Relaxed point defects in Ba2CdAs2 (Pnma)

Each is one defect in a periodic cell, named by the atoms that it adds and removes. Nearby atoms may have rearranged, and its site needn't be the most stable one. Unless it was free, the lattice is the bulk crystal's, which may come from another functional.

One interstitial Ba atom (As32Ba33Cd16, charge +2), loosely relaxed in r2SCAN:
81
Lattice="8.1108 -9.2784 0 8.1108 9.2784 0 0 0 17.7284" pbc="T T T"
Ba 6.361 -3.481 0.919
Ba 12.05 -1.158 0.869
Ba 6.363 1.164 0.918
Ba 14.779 1.357 0.938
Ba 6.674 5.598 0.937
As 9.695 -3.405 1.469
As 9.695 1.086 1.47
As 1.627 1.193 1.479
As 9.739 5.767 1.479
Cd 9.061 8.119 2.781
Cd 9.027 -5.782 2.866
Cd 8.922 -1.16 2.875
Cd 9.026 3.466 2.863
As 14.179 -1.161 3.29
As 6.163 -5.77 3.424
As 6.145 -1.159 3.415
As 6.162 3.453 3.425
Ba 3.713 -3.472 3.864
Ba 3.715 1.155 3.865
Ba 11.796 -3.586 3.971
Ba 11.8 1.268 3.968
Ba 7.719 -8.149 5.115
Ba 7.718 5.83 5.116
Ba 7.721 -3.475 5.186
Ba 7.714 1.158 5.183
As 10.137 -5.829 5.545
As 2.038 -1.159 5.509
As 10.152 -1.155 5.529
As 10.136 3.508 5.544
Cd 4.879 -1.159 6.146
Cd 12.914 -1.159 6.17
Cd 4.905 3.444 6.181
Cd 13.015 3.515 6.18
As 13.616 1.156 7.421
As 5.504 5.803 7.423
As 5.498 -3.467 7.471
As 5.497 1.148 7.472
Ba 10.392 -3.48 8.064
Ba 2.27 1.156 8.05
Ba 10.399 1.161 8.07
Ba 10.383 5.803 8.051
Ba 5.772 -5.817 9.781
Ba 5.746 -1.16 9.767
Ba 13.916 -1.159 9.771
Ba 5.775 3.496 9.783
As 10.726 -1.161 10.335
As 10.677 -5.783 10.351
As 2.556 -1.159 10.366
As 10.677 3.463 10.352
Cd 3.168 -3.512 11.668
Cd 11.323 -3.468 11.687
Cd 11.322 1.146 11.687
Cd 3.17 1.192 11.67
As 6.021 -3.499 12.24
As 6.021 1.177 12.241
As 14.151 1.149 12.295
As 6.04 5.808 12.294
Ba 8.458 -1.161 12.542
Ba 8.472 -5.802 12.671
Ba 8.47 3.481 12.668
Ba 8.47 8.116 12.671
Ba 4.331 -1.162 13.845
Ba 12.534 -1.161 13.999
Ba 4.407 3.492 13.979
Ba 12.521 3.465 13.977
As 10.049 -3.443 14.354
As 10.05 1.124 14.352
As 1.963 1.167 14.389
As 10.075 5.787 14.389
Cd 7.102 -3.461 14.883
Cd 7.101 1.139 14.883
Cd 7.249 -8.115 14.985
Cd 7.249 5.795 14.984
As 6.645 -5.757 16.282
As 6.275 -1.16 16.284
As 6.644 3.437 16.279
As 14.7 -1.16 16.416
Ba 9.254 -1.159 16.553
Ba 9.886 -5.754 16.848
Ba 1.813 -1.16 16.862
Ba 9.879 3.434 16.851

One interstitial Ba atom (As32Ba33Cd16, charge +1, atomic moments summing to 0.3 μB), relaxed in r2SCAN:
81
Lattice="8.1108 -9.2784 0 8.1108 9.2784 0 0 0 17.7284" pbc="T T T"
Ba 12.047 -1.162 0.842
Ba 6.336 -3.482 0.91
Ba 6.336 1.163 0.911
Ba 14.756 1.331 0.917
Ba 6.643 5.629 0.918
As 9.644 -3.398 1.48
As 9.645 1.081 1.48
As 1.621 1.195 1.48
As 9.733 5.764 1.48
Cd 9.025 8.118 2.778
Cd 9.012 -5.781 2.855
Cd 8.903 -1.158 2.878
Cd 9.013 3.463 2.855
As 14.174 -1.159 3.283
As 6.15 -5.778 3.422
As 6.113 -1.158 3.424
As 6.15 3.461 3.421
Ba 11.79 -3.571 3.94
Ba 3.705 -3.473 3.864
Ba 3.704 1.155 3.863
Ba 11.79 1.254 3.941
Ba 7.716 -8.152 5.102
Ba 7.715 5.834 5.104
Ba 7.717 -3.473 5.17
Ba 7.714 1.158 5.171
As 10.13 -5.822 5.548
As 2.03 -1.16 5.519
As 10.148 -1.158 5.545
As 10.13 3.504 5.549
Cd 4.868 -1.159 6.141
Cd 12.917 -1.159 6.161
Cd 4.899 3.453 6.172
Cd 13.012 3.506 6.172
As 13.623 1.152 7.424
As 5.509 5.806 7.425
As 5.499 -3.473 7.467
As 5.497 1.153 7.467
Ba 10.4 -3.479 8.066
Ba 2.272 1.154 8.051
Ba 10.403 1.16 8.066
Ba 10.385 5.804 8.05
Ba 5.772 -5.816 9.787
Ba 5.738 -1.16 9.77
Ba 13.916 -1.16 9.784
Ba 5.771 3.496 9.787
As 10.727 -1.16 10.334
As 10.678 -5.781 10.354
As 2.548 -1.16 10.375
As 10.679 3.46 10.354
Cd 3.175 -3.516 11.674
Cd 11.325 -3.46 11.698
Cd 11.325 1.14 11.699
Cd 3.174 1.194 11.675
As 6.026 -3.5 12.238
As 6.026 1.179 12.238
As 14.156 1.143 12.298
As 6.044 5.814 12.298
Ba 8.462 -1.161 12.546
Ba 8.466 -5.802 12.669
Ba 8.467 3.481 12.668
Ba 8.467 8.116 12.688
Ba 4.343 -1.162 13.847
Ba 4.421 3.498 13.988
Ba 12.533 3.458 13.99
Ba 12.534 -1.16 14.064
As 10.044 -3.454 14.337
As 10.045 1.133 14.335
As 1.982 1.176 14.387
As 10.092 5.78 14.388
Cd 7.116 -3.459 14.883
Cd 7.113 1.138 14.882
Cd 7.272 -8.111 14.989
Cd 7.271 5.79 14.99
As 6.664 -5.756 16.278
As 6.298 -1.159 16.285
As 6.662 3.435 16.278
As 14.777 -1.161 16.395
Ba 9.328 -1.159 16.568
Ba 9.897 -5.73 16.868
Ba 1.851 -1.16 16.88
Ba 9.897 3.411 16.866

One interstitial Cd atom (As32Ba32Cd17, charge +2), relaxed in r2SCAN:
81
Lattice="8.1108 -9.2784 0 8.1108 9.2784 0 0 0 17.7284" pbc="T T T"
Ba 14.47 1.221 0.822
Ba 6.359 5.736 0.822
Ba 6.468 -3.449 0.871
Ba 6.467 1.127 0.872
As 9.783 -3.34 1.486
As 9.783 1.017 1.485
As 1.459 1.185 1.472
As 9.569 5.772 1.472
Cd 11.581 -1.161 1.813
Cd 1.119 -1.161 2.743
Cd 8.96 -5.817 2.88
Cd 8.959 3.493 2.88
Cd 8.83 -1.16 2.968
As 13.867 -1.161 3.272
As 6.136 -5.757 3.362
As 6.087 -1.162 3.4
As 6.136 3.435 3.361
Ba 3.678 -3.507 3.81
Ba 3.678 1.184 3.81
Ba 11.759 -3.671 4.047
Ba 11.76 1.349 4.048
Ba 7.64 -8.187 5.022
Ba 7.641 5.864 5.024
Ba 7.666 -3.505 5.208
Ba 7.665 1.184 5.209
As 1.991 -1.161 5.464
As 10.05 -5.884 5.574
As 10.054 -1.16 5.577
As 10.05 3.56 5.573
Cd 4.838 -1.163 6.114
Cd 12.804 -1.162 6.149
Cd 4.837 3.411 6.238
Cd 12.955 3.546 6.233
As 13.583 1.156 7.385
As 5.472 5.8 7.385
As 5.447 -3.444 7.474
As 5.444 1.121 7.473
Ba 10.371 -3.485 8.102
Ba 2.229 1.14 8.069
Ba 10.373 1.166 8.102
Ba 10.341 5.817 8.066
Ba 13.951 -1.161 9.747
Ba 5.812 -5.805 9.777
Ba 5.777 -1.16 9.785
Ba 5.811 3.484 9.776
As 10.74 -5.807 10.34
As 10.781 -1.16 10.34
As 10.741 3.487 10.341
As 2.6 -1.161 10.359
Cd 3.258 -3.485 11.678
Cd 11.392 -3.487 11.678
Cd 3.257 1.165 11.677
Cd 11.392 1.167 11.678
As 6.103 -3.484 12.242
As 6.103 1.164 12.241
As 14.226 1.16 12.25
As 6.114 5.798 12.249
Ba 8.543 -5.809 12.645
Ba 8.537 -1.16 12.584
Ba 8.542 3.49 12.645
Ba 8.535 8.117 12.676
Ba 4.464 -1.159 13.941
Ba 12.619 -1.16 13.958
Ba 4.499 3.477 13.969
Ba 12.61 3.48 13.972
As 10.158 -3.488 14.325
As 10.157 1.168 14.326
As 2.051 1.165 14.387
As 10.162 5.792 14.388
Cd 7.286 -3.469 14.9
Cd 7.287 1.149 14.901
Cd 7.326 -8.111 14.957
Cd 7.326 5.792 14.958
As 6.712 -5.765 16.282
As 6.611 -1.16 16.265
As 14.779 -1.16 16.304
As 6.711 3.444 16.281
Ba 9.73 -1.162 16.607
Ba 9.902 -5.801 16.841
Ba 1.756 -1.161 16.848
Ba 9.902 3.479 16.842

One interstitial Cd atom (As32Ba32Cd17, charge +1, atomic moments summing to 0.5 μB), loosely relaxed in r2SCAN:
81
Lattice="8.1108 -9.2784 0 8.1108 9.2784 0 0 0 17.7284" pbc="T T T"
Ba 14.48 1.206 0.831
Ba 6.37 5.751 0.831
Ba 6.429 -3.461 0.887
Ba 6.43 1.14 0.887
As 9.682 -3.404 1.507
Cd 11.82 -1.161 1.516
As 9.683 1.083 1.506
As 1.441 1.175 1.482
As 9.552 5.783 1.483
Cd 8.93 -5.796 2.847
Cd 8.929 3.476 2.847
Cd 8.99 8.118 2.778
Cd 8.902 -1.16 2.905
As 6.087 -5.768 3.385
As 6.079 -1.16 3.399
As 14.037 -1.16 3.365
As 6.086 3.448 3.386
Ba 3.635 -3.477 3.807
Ba 3.633 1.157 3.807
Ba 11.74 -3.606 3.978
Ba 11.74 1.287 3.978
Ba 7.659 -8.135 5.082
Ba 7.658 5.815 5.083
Ba 7.669 -3.485 5.159
Ba 7.669 1.166 5.16
As 1.973 -1.161 5.503
As 10.073 -5.851 5.564
As 10.087 -1.16 5.561
As 10.073 3.532 5.564
Cd 4.832 -1.161 6.111
Cd 12.874 -1.16 6.151
Cd 4.845 3.424 6.17
Cd 12.957 3.533 6.169
As 13.578 1.167 7.412
As 5.466 5.79 7.412
As 5.469 -3.457 7.46
As 5.468 1.135 7.46
Ba 10.381 -3.489 8.085
Ba 2.262 1.143 8.059
Ba 10.382 1.168 8.085
Ba 10.375 5.813 8.06
Ba 5.809 -5.806 9.768
Ba 5.789 -1.161 9.769
Ba 13.933 -1.161 9.755
Ba 5.808 3.484 9.767
As 10.757 -1.161 10.343
As 10.737 -5.802 10.35
As 2.611 -1.161 10.366
As 10.738 3.48 10.351
Cd 3.258 -3.491 11.683
Cd 11.388 -3.476 11.686
Cd 3.258 1.169 11.683
Cd 11.388 1.152 11.686
As 6.108 -3.486 12.245
As 6.109 1.164 12.244
As 14.223 1.152 12.257
As 6.112 5.804 12.257
Ba 8.537 -1.162 12.609
Ba 8.541 -5.806 12.657
Ba 8.541 3.484 12.656
Ba 8.539 8.117 12.688
Ba 4.46 -1.161 13.929
Ba 12.626 -1.162 14.014
Ba 4.497 3.484 13.97
Ba 12.608 3.472 13.97
As 10.153 -3.483 14.344
As 10.153 1.16 14.343
As 2.065 1.172 14.388
As 10.175 5.785 14.388
Cd 7.277 -3.468 14.919
Cd 7.279 1.145 14.919
Cd 7.347 -8.11 14.964
Cd 7.349 5.788 14.964
As 6.703 -5.774 16.282
As 6.568 -1.161 16.279
As 14.864 -1.16 16.293
As 6.704 3.452 16.282
Ba 9.69 -1.161 16.671
Ba 9.892 -5.792 16.874
Ba 1.816 -1.16 16.888
Ba 9.892 3.47 16.875

As in place of one Ba atom (As33Ba31Cd16, charge +1), relaxed in r2SCAN:
80
Lattice="8.1108 -9.2784 0 8.1108 9.2784 0 0 0 17.7284" pbc="T T T"
Ba 6.348 -3.475 0.825
Ba 6.351 5.789 0.825
Ba 14.566 1.158 0.872
Ba 6.071 1.157 1.04
As 9.57 -3.468 1.425
As 9.571 5.781 1.426
As 9.417 1.157 1.498
As 1.708 1.158 1.816
Cd 8.793 -5.712 2.692
Cd 8.799 8.028 2.692
Cd 8.885 -1.192 2.801
Cd 8.887 3.505 2.802
As 6.027 -5.815 3.323
As 14.14 -1.149 3.321
As 6.104 -1.254 3.378
As 6.103 3.57 3.378
Ba 11.765 -3.512 3.744
Ba 3.654 -3.45 3.748
Ba 11.677 1.155 3.758
As 2.974 1.16 4.038
Ba 7.6 -8.121 5.043
Ba 7.637 1.157 5.003
Ba 7.669 -3.514 5.093
Ba 7.674 5.832 5.089
As 10.207 -6.058 5.287
As 2.097 -0.902 5.285
As 10.104 -1.222 5.495
As 10.103 3.534 5.493
Cd 4.927 -1.052 5.954
Cd 4.93 3.368 5.954
Cd 12.908 -1.166 6.083
Cd 12.906 3.479 6.085
As 5.448 -3.459 7.354
As 5.539 1.158 7.428
As 13.578 1.157 7.391
As 5.456 5.774 7.355
Ba 10.429 -3.468 8.047
Ba 2.363 1.156 8.033
Ba 10.37 1.156 8.001
Ba 10.423 5.778 8.051
Ba 5.817 -5.802 9.72
Ba 5.836 -1.177 9.703
Ba 13.931 -1.163 9.721
Ba 5.838 3.489 9.704
As 10.749 -5.792 10.323
As 2.637 -1.174 10.323
As 10.741 -1.162 10.319
As 10.74 3.473 10.32
Cd 3.293 1.156 11.644
Cd 3.289 -3.503 11.674
Cd 11.4 -3.463 11.673
Cd 11.41 1.155 11.672
As 6.13 -3.498 12.236
As 6.124 1.156 12.212
As 14.237 1.156 12.237
As 6.13 5.81 12.236
Ba 8.564 -5.797 12.654
Ba 8.558 -1.152 12.651
Ba 8.559 3.463 12.651
Ba 8.563 8.11 12.654
Ba 4.509 -1.165 13.919
Ba 4.508 3.478 13.92
Ba 12.632 -1.156 14.007
Ba 12.633 3.468 14.007
As 10.188 -3.469 14.38
As 2.093 1.156 14.379
As 10.177 1.156 14.372
As 10.188 5.782 14.38
Cd 7.385 -8.122 14.944
Cd 7.344 -3.464 14.954
Cd 7.288 1.156 14.969
Cd 7.344 5.776 14.955
As 6.775 -5.818 16.292
As 6.626 -1.146 16.295
As 14.886 -1.146 16.291
As 6.626 3.459 16.295
Ba 9.97 -5.757 16.854
Ba 1.86 -1.207 16.854
Ba 9.804 -1.107 16.884
Ba 9.804 3.421 16.884

As in place of one Ba atom (As33Ba31Cd16, charge -1), relaxed in r2SCAN:
80
Lattice="8.1108 -9.2784 0 8.1108 9.2784 0 0 0 17.7284" pbc="T T T"
Ba 14.526 1.128 0.848
Ba 6.471 5.685 0.829
Ba 6.304 -3.437 0.855
As 1.412 1.16 1.423
As 9.697 5.861 1.423
As 9.548 -3.507 1.45
As 6.852 2.274 1.461
As 9.144 1.19 1.663
Cd 8.926 -5.833 2.774
Cd 8.831 -1.288 2.849
Cd 8.993 8.142 2.789
Cd 9.107 3.695 2.889
As 6.06 -5.857 3.361
As 14.185 -1.171 3.357
Ba 3.938 1.15 3.371
As 6.108 -1.32 3.49
As 6.213 3.66 3.487
Ba 11.684 1.139 3.733
Ba 3.699 -3.471 3.831
Ba 11.746 -3.484 3.779
Ba 7.699 1.143 4.96
Ba 7.718 -8.139 5.078
Ba 7.703 -3.591 5.147
Ba 7.738 5.925 5.189
As 10.19 -5.875 5.433
As 2.097 -1.113 5.446
As 10.12 -1.185 5.501
As 10.135 3.47 5.527
Cd 4.944 -1.153 6.049
Cd 12.929 -1.158 6.056
Cd 4.834 3.401 6.095
Cd 12.968 3.433 6.065
As 5.493 -3.529 7.423
As 5.612 1.13 7.415
As 13.583 1.131 7.392
As 5.456 5.787 7.38
Ba 2.409 1.132 7.924
Ba 10.395 -3.514 7.993
Ba 10.347 1.133 8.006
Ba 10.451 5.793 8.01
Ba 5.754 -5.849 9.74
Ba 5.824 -1.203 9.713
Ba 13.863 -1.174 9.718
Ba 5.827 3.475 9.704
As 10.725 -5.815 10.29
As 2.612 -1.186 10.292
As 10.663 -1.169 10.316
As 10.66 3.448 10.322
Cd 11.337 -3.47 11.638
Cd 3.254 1.134 11.596
Cd 3.226 -3.523 11.655
Cd 11.336 1.138 11.677
As 6.077 -3.529 12.202
As 6.077 1.129 12.179
As 14.174 1.137 12.239
As 6.077 5.82 12.17
Ba 8.519 -5.812 12.615
Ba 8.524 8.109 12.605
Ba 8.495 -1.167 12.68
Ba 8.485 3.44 12.685
Ba 4.436 3.471 13.847
Ba 4.465 -1.187 13.899
Ba 12.576 -1.188 13.996
Ba 12.567 3.461 14.004
As 10.134 -3.49 14.347
As 2.029 1.146 14.307
As 10.141 5.783 14.341
As 10.13 1.137 14.41
Cd 7.322 -8.133 14.935
Cd 7.269 -3.491 14.932
Cd 7.293 5.811 14.877
Cd 7.199 1.125 15.013
As 6.569 3.517 16.108
As 6.584 -1.209 16.244
As 6.701 -5.818 16.271
As 14.826 -1.178 16.259
Ba 9.913 -5.812 16.84
Ba 1.828 -1.133 16.828
Ba 9.671 -1.143 16.888
Ba 9.626 3.425 16.901

As in place of one Ba atom (As33Ba31Cd16, charge -3), relaxed in r2SCAN:
80
Lattice="8.1108 -9.2784 0 8.1108 9.2784 0 0 0 17.7284" pbc="T T T"
Ba 14.183 1.077 0.848
Ba 6.203 -3.402 0.853
Ba 6.488 5.52 0.908
As 9.384 -3.484 1.428
As 10.245 0.997 1.354
As 1.228 1.143 1.435
As 9.776 5.816 1.433
As 7.016 2.483 2.144
Cd 8.841 -1.008 2.652
Cd 9.433 3.356 2.727
Cd 8.835 -5.805 2.777
Cd 8.959 8.077 2.791
As 6.061 -5.815 3.405
As 14.23 -1.217 3.401
Ba 3.814 1.13 3.353
As 6.105 -1.255 3.463
As 5.507 3.796 3.497
Ba 11.54 -3.287 3.727
Ba 3.709 -3.459 3.852
Ba 11.886 1.072 3.972
Ba 7.731 -8.154 5.049
Ba 7.638 1.245 4.977
Ba 7.664 5.647 4.974
Ba 7.696 -3.465 5.102
As 10.063 -5.805 5.513
As 2.047 -1.142 5.461
As 10.188 3.463 5.501
As 10.078 -1.119 5.613
Cd 4.889 -1.104 6.034
Cd 13.023 -1.24 6.133
Cd 4.703 3.451 6.098
Cd 13.023 3.484 6.096
As 5.491 -3.476 7.426
As 13.641 1.14 7.415
As 5.515 1.167 7.425
As 5.557 5.761 7.44
Ba 2.322 1.15 7.91
Ba 10.439 -3.496 7.981
Ba 10.395 1.151 8.003
Ba 10.396 5.807 7.953
Ba 5.758 -5.813 9.72
Ba 5.779 -1.173 9.694
Ba 13.881 -1.168 9.726
Ba 5.784 3.464 9.707
As 10.679 -5.819 10.299
As 2.567 -1.175 10.287
As 10.674 -1.17 10.321
As 10.663 3.471 10.313
Cd 3.201 -3.498 11.645
Cd 11.325 -3.491 11.634
Cd 3.23 1.137 11.607
Cd 11.306 1.146 11.67
As 6.061 -3.517 12.193
As 6.053 1.13 12.179
As 14.165 1.146 12.232
As 6.06 5.81 12.168
Ba 8.5 -5.827 12.638
Ba 8.509 8.109 12.632
Ba 8.479 -1.179 12.658
Ba 8.472 3.449 12.678
Ba 4.444 -1.178 13.921
Ba 4.432 3.466 13.894
Ba 12.561 -1.19 13.962
Ba 12.54 3.467 13.97
As 10.122 -3.514 14.32
As 2.004 1.144 14.336
As 10.128 1.125 14.328
As 10.136 5.788 14.322
Cd 7.247 -3.495 14.936
Cd 7.275 5.787 14.893
Cd 7.273 -8.15 14.964
Cd 7.215 1.124 15.004
As 6.62 3.501 16.103
As 6.604 -1.203 16.226
As 6.628 -5.821 16.27
As 14.765 -1.215 16.261
Ba 9.755 -1.214 16.838
Ba 9.814 -5.83 16.898
Ba 1.731 -1.152 16.868
Ba 9.691 3.355 16.905

As in place of one Ba atom (As33Ba31Cd16, charge -2, atomic moments summing to 0.5 μB), relaxed in r2SCAN:
80
Lattice="8.1108 -9.2784 0 8.1108 9.2784 0 0 0 17.7284" pbc="T T T"
Ba 6.234 -3.396 0.828
Ba 14.162 1.096 0.825
Ba 6.396 5.627 0.836
As 10.276 1.009 1.34
As 9.407 -3.473 1.438
As 1.192 1.133 1.439
As 9.653 5.763 1.457
As 6.954 2.401 2.124
Cd 8.882 -0.989 2.648
Cd 9.424 3.285 2.732
Cd 8.817 -5.798 2.759
Cd 8.904 8.064 2.783
As 6.051 -5.792 3.394
As 6.106 -1.15 3.42
As 14.204 -1.247 3.398
Ba 3.685 1.121 3.421
As 5.509 3.725 3.466
Ba 3.69 -3.448 3.818
Ba 11.542 -3.314 3.757
Ba 11.894 1.069 3.982
Ba 7.72 -8.151 5.03
Ba 7.679 5.646 4.968
Ba 7.694 -3.437 5.062
Ba 7.675 1.23 5.066
As 10.066 -5.807 5.498
As 2.025 -1.151 5.458
As 10.188 3.464 5.487
As 10.076 -1.12 5.61
Cd 4.874 -1.095 6.026
Cd 13.031 -1.241 6.139
Cd 4.697 3.468 6.129
Cd 13.039 3.495 6.083
As 5.494 -3.463 7.399
As 13.651 1.143 7.406
As 5.492 1.175 7.422
As 5.558 5.76 7.437
Ba 2.292 1.148 7.937
Ba 10.425 -3.49 8
Ba 10.429 1.148 8.023
Ba 10.396 5.806 7.965
Ba 5.774 -5.806 9.72
Ba 5.777 -1.17 9.7
Ba 13.908 -1.169 9.739
Ba 5.79 3.462 9.729
As 10.689 -5.818 10.302
As 2.569 -1.174 10.293
As 10.701 -1.174 10.326
As 10.68 3.472 10.311
Cd 3.213 -3.495 11.644
Cd 11.337 -3.499 11.649
Cd 3.238 1.141 11.616
Cd 11.327 1.144 11.667
As 6.071 -3.51 12.188
As 6.061 1.133 12.19
As 14.181 1.144 12.229
As 6.074 5.797 12.192
Ba 8.504 -5.826 12.635
Ba 8.511 8.105 12.641
Ba 8.486 -1.18 12.651
Ba 8.486 3.447 12.668
Ba 4.456 -1.178 13.926
Ba 4.45 3.456 13.922
Ba 12.557 3.468 13.947
Ba 12.57 -1.19 13.953
As 10.132 -3.52 14.323
As 2.007 1.14 14.348
As 10.137 1.128 14.319
As 10.142 5.788 14.328
Cd 7.254 -3.488 14.925
Cd 7.285 5.772 14.903
Cd 7.279 -8.142 14.957
Cd 7.23 1.124 15.004
As 6.617 -1.199 16.228
As 6.642 3.484 16.165
As 6.628 -5.815 16.266
As 14.771 -1.208 16.258
Ba 9.763 -1.207 16.819
Ba 9.81 -5.839 16.902
Ba 1.734 -1.157 16.885
Ba 9.746 3.377 16.869

As in place of one Cd atom (As33Ba32Cd15, charge +3), loosely relaxed in r2SCAN:
80
Lattice="8.1108 -9.2784 0 8.1108 9.2784 0 0 0 17.7284" pbc="T T T"
Ba 6.152 -3.437 0.733
Ba 14.268 1.113 0.733
Ba 6.464 1.177 0.835
Ba 6.47 5.782 0.833
As 9.666 1.12 1.458
As 9.667 5.834 1.459
As 9.356 -3.696 1.604
As 1.245 1.376 1.605
Cd 8.988 3.479 2.795
As 8.777 -5.799 2.855
Cd 8.877 -1.11 2.855
Cd 8.878 8.067 2.859
As 6.283 -5.801 3.238
As 14.172 -1.178 3.347
As 6.06 -1.144 3.346
As 6.098 3.481 3.343
Ba 11.77 -3.466 3.742
Ba 3.66 1.146 3.738
Ba 3.668 -3.465 3.858
Ba 11.778 1.144 3.86
Ba 7.647 -8.184 5.108
Ba 7.648 -3.414 5.106
Ba 7.684 1.175 5.114
Ba 7.683 5.782 5.116
As 10.019 -5.8 5.293
As 10.108 -1.171 5.475
As 1.997 -1.149 5.474
As 10.132 3.48 5.493
Cd 4.947 3.478 6.024
Cd 12.941 -1.187 6.085
Cd 4.832 -1.134 6.083
Cd 12.809 3.479 6.322
As 5.466 -3.461 7.405
As 13.575 1.139 7.406
As 5.412 1.181 7.372
As 5.41 5.775 7.372
Ba 10.353 -3.441 8.049
Ba 2.246 1.118 8.052
Ba 10.37 1.136 8.068
Ba 10.372 5.822 8.07
Ba 13.939 -1.184 9.733
Ba 5.829 -1.14 9.733
Ba 5.786 3.479 9.736
Ba 5.854 -5.8 9.766
As 10.714 -5.8 10.29
As 10.758 -1.18 10.329
As 2.649 -1.142 10.331
As 10.774 3.478 10.321
Cd 3.302 -3.471 11.651
Cd 11.397 -3.502 11.655
Cd 11.414 1.148 11.65
Cd 3.289 1.182 11.654
As 6.127 -3.468 12.22
As 14.238 1.145 12.218
As 6.126 1.172 12.226
As 6.126 5.786 12.226
Ba 8.559 -5.801 12.629
Ba 8.562 -1.161 12.634
Ba 8.57 3.478 12.63
Ba 8.562 8.117 12.631
Ba 12.618 -1.178 13.943
Ba 4.508 -1.145 13.94
Ba 12.598 3.477 13.914
Ba 4.515 3.479 13.986
As 10.172 -3.487 14.372
As 10.191 1.141 14.379
As 2.062 1.164 14.373
As 10.191 5.816 14.379
Cd 7.317 -8.117 14.906
Cd 7.316 -3.484 14.903
Cd 7.362 1.169 14.921
Cd 7.363 5.787 14.921
As 6.639 -5.8 16.252
As 6.713 -1.155 16.257
As 14.824 -1.166 16.257
As 6.741 3.478 16.265
Ba 9.8 -5.8 16.777
Ba 9.872 -1.176 16.808
Ba 1.758 -1.147 16.813
Ba 9.924 3.478 16.838

As in place of one Cd atom (As33Ba32Cd15, charge +1), loosely relaxed in r2SCAN:
80
Lattice="8.1108 -9.2784 0 8.1108 9.2784 0 0 0 17.7284" pbc="T T T"
Ba 6.253 -3.475 0.804
Ba 6.396 1.165 0.846
Ba 14.369 1.152 0.798
Ba 6.397 5.792 0.844
As 9.576 1.13 1.449
As 9.452 -3.594 1.519
As 1.343 1.273 1.519
As 9.578 5.824 1.45
As 8.797 -5.798 2.807
Cd 8.87 -1.146 2.828
Cd 8.92 3.477 2.797
Cd 8.872 8.103 2.82
As 5.99 -5.802 3.266
As 6.057 -1.157 3.359
As 14.166 -1.162 3.356
As 6.078 3.48 3.362
Ba 3.622 -3.457 3.802
Ba 11.747 -3.497 3.789
Ba 11.727 1.137 3.803
Ba 3.638 1.177 3.791
Ba 7.68 -8.092 5.064
Ba 7.678 -3.507 5.065
Ba 7.681 1.164 5.103
Ba 7.68 5.795 5.099
As 10.174 -5.799 5.519
As 10.098 -1.179 5.493
As 1.987 -1.142 5.493
As 10.104 3.48 5.495
Cd 4.848 -1.153 6.082
Cd 12.964 -1.167 6.08
Cd 4.89 3.48 6.095
Cd 12.896 3.478 6.108
As 5.484 -3.485 7.381
As 5.49 1.156 7.406
As 13.599 1.163 7.381
As 5.494 5.802 7.406
Ba 10.41 -3.478 8.024
Ba 10.403 1.148 8.024
Ba 2.296 1.158 8.026
Ba 10.402 5.808 8.029
Ba 5.824 -5.798 9.723
Ba 5.824 -1.165 9.719
Ba 13.94 -1.156 9.719
Ba 5.826 3.477 9.731
As 10.748 -5.799 10.325
As 2.641 -1.158 10.328
As 10.755 -1.164 10.327
As 10.749 3.477 10.327
Cd 3.286 -3.479 11.653
Cd 11.399 -3.485 11.656
Cd 3.287 1.163 11.654
Cd 11.396 1.155 11.655
As 6.128 -3.479 12.223
As 6.129 1.16 12.227
As 14.239 1.157 12.221
As 6.129 5.796 12.228
Ba 8.558 -5.799 12.636
Ba 8.559 -1.161 12.637
Ba 8.561 3.477 12.649
Ba 8.557 8.116 12.637
Ba 4.507 -1.157 13.939
Ba 12.615 -1.165 13.945
Ba 12.606 3.477 13.932
Ba 4.505 3.478 13.955
As 10.176 -3.481 14.368
As 10.182 1.15 14.375
As 2.065 1.158 14.367
As 10.184 5.807 14.373
Cd 7.327 -8.12 14.919
Cd 7.326 -3.481 14.921
Cd 7.337 1.159 14.931
Cd 7.338 5.796 14.931
As 6.67 -5.8 16.254
As 6.686 -1.16 16.265
As 14.8 -1.163 16.264
As 6.704 3.478 16.267
Ba 9.836 -5.798 16.834
Ba 9.858 -1.177 16.843
Ba 1.744 -1.147 16.846
Ba 9.897 3.477 16.865
